Relaxed crystal structures

Rh2HfSi (Cmcm), relaxed in r2SCAN:
{"group": "Cmcm", "cell": {"a": 3.464, "b": 9.961, "c": 6.998}, "sites": [["Rh", "8f", 0, 0.1375, 0.0499], ["Hf", "4c", 0, 0.4531, 0.25], ["Si", "4c", 0, 0.7328, 0.25]]}

Rh2HfSi (Fm-3m), relaxed in r2SCAN:
{"group": "Fm-3m", "cell": {"a": 6.206}, "sites": [["Rh", "8c", 0.25, 0.25, 0.25], ["Hf", "4a", 0, 0, 0], ["Si", "4b", 0.5, 0.5, 0.5]]}

HfRh2Au (P4/mmm), relaxed in r2SCAN:
{"group": "P4/mmm", "cell": {"a": 4.071, "c": 3.799}, "sites": [["Hf", "1a", 0, 0, 0], ["Rh", "2e", 0, 0.5, 0.5], ["Au", "1c", 0.5, 0.5, 0]]}

HfRh2Au (Fm-3m), relaxed in r2SCAN:
{"group": "Fm-3m", "cell": {"a": 6.364}, "sites": [["Rh", "8c", 0.25, 0.25, 0.25], ["Hf", "4a", 0, 0, 0], ["Au", "4b", 0.5, 0.5, 0.5]]}
